Relaxed surfaces of V2Ti2C3 (R-3m)

Miller indices refer to the conventional cell with roughly a = 3.0 Å, c = 28.6 Å. A slab's termination, or an adsorbate's site, needn't be the most stable one. Unless it was free, the lattice is the bulk crystal's, which may come from another functional.

A (10-17) slab (15 C, 10 Ti and 10 V atoms), relaxed in r2SCAN:
35
Lattice="2.9915 0 0 -1.4958 11.2224 0 0 0 23.9017" pbc="T T F"
C 1.496 2.832 7.463
C 0 10.95 7.487
Ti 0 1.351 7.575
Ti 0 4.322 7.648
C 1.496 5.97 7.604
V 1.496 9.704 7.641
V 0 7.24 7.917
V 0 11.055 9.606
C 0 1.171 9.682
Ti 1.496 2.74 9.7
C 0 4.244 9.72
Ti 1.496 5.725 9.855
C 0 7.338 9.858
V 1.496 8.705 10.023
V 0 1.205 11.725
C 1.496 2.546 11.856
Ti 0 4.131 11.876
C 1.496 5.64 11.951
Ti 0 7.149 12.026
C 1.496 8.734 12.045
V 0 10.076 12.177
V 1.496 2.575 13.879
C 0 3.943 14.044
Ti 1.496 5.556 14.046
C 0 7.037 14.181
Ti 1.496 8.541 14.202
C 0 10.109 14.22
V 0 0.225 14.296
V 0 4.04 15.984
V 1.496 1.577 16.261
C 1.496 5.311 16.297
Ti 0 6.958 16.253
Ti 0 9.929 16.327
C 0 0.331 16.414
C 1.496 8.449 16.438

A (01-12) slab (12 C, 8 Ti and 8 V atoms), relaxed in r2SCAN:
28
Lattice="2.9915 0 0 0 9.6116 0 0 0 24.4854" pbc="T T F"
Ti 0 8.067 7.448
V 1.496 5.463 7.999
C 0 4.089 8.349
C 1.496 9.15 8.274
C 0 6.562 8.814
V 1.496 3.22 9.267
Ti 0 0.544 9.486
Ti 1.496 7.599 9.915
V 0 5.151 10.346
C 1.496 1.704 10.556
C 0 8.705 10.935
C 1.496 6.031 11.381
V 0 2.577 11.618
Ti 1.496 0.109 12.032
Ti 0 7.175 12.454
V 1.496 4.707 12.867
C 0 1.253 13.104
C 1.496 8.19 13.551
C 0 5.579 13.93
V 1.496 2.133 14.14
Ti 0 9.297 14.571
Ti 1.496 6.74 15
V 0 4.064 15.218
C 1.496 0.722 15.671
C 1.496 3.195 16.136
C 0 7.746 16.211
V 0 1.82 16.486
Ti 1.496 8.828 17.038

A (1 0 -1 10) slab (18 C, 12 Ti and 12 V atoms), relaxed in r2SCAN:
42
Lattice="2.9915 0 0 0 12.8053 0 0 0 25.315" pbc="T T F"
C 1.496 1.358 7.38
V 0 2.611 7.477
Ti 0 12.492 7.698
C 1.496 11.013 7.753
Ti 0 9.556 8.119
C 1.496 7.944 8.3
V 0 6.718 8.639
C 0 3.081 9.324
V 1.496 4.474 9.322
Ti 1.496 1.469 9.626
C 0 12.791 9.742
Ti 1.496 11.299 9.973
C 0 9.748 10.222
V 1.496 8.417 10.37
V 0 6.198 11.2
C 1.496 4.827 11.253
Ti 0 3.243 11.525
C 1.496 1.745 11.692
Ti 0 0.241 11.88
C 1.496 11.483 12.132
V 0 10.137 12.222
V 1.496 7.909 13.093
C 0 6.564 13.183
Ti 1.496 5.001 13.435
C 0 3.496 13.623
Ti 1.496 1.998 13.79
C 0 0.415 14.062
V 1.496 11.848 14.115
V 0 9.63 14.945
C 1.496 8.299 15.093
Ti 0 6.748 15.342
C 1.496 5.256 15.573
Ti 0 3.773 15.689
V 0 0.767 15.993
C 1.496 2.161 15.991
V 1.496 11.329 16.676
C 0 10.103 17.015
Ti 1.496 8.491 17.196
Ti 1.496 5.555 17.617
C 0 7.034 17.562
V 1.496 2.63 17.838
C 0 3.883 17.935

A (0001) slab (6 C, 4 Ti and 4 V atoms), relaxed in r2SCAN:
14
Lattice="2.9915 0 0 -1.4958 2.5907 0 0 0 31.3857" pbc="T T F"
V 0 0 7.415
C 0 1.727 8.337
Ti 1.496 0.864 9.758
C 0 0 10.962
Ti 0 1.727 12.188
C 1.496 0.864 13.55
V 0 0 14.571
V 0 1.727 16.815
C 1.496 0.864 17.836
Ti 0 0 19.198
C 0 1.727 20.423
Ti 1.496 0.864 21.628
C 0 0 23.049
V 0 1.727 23.97
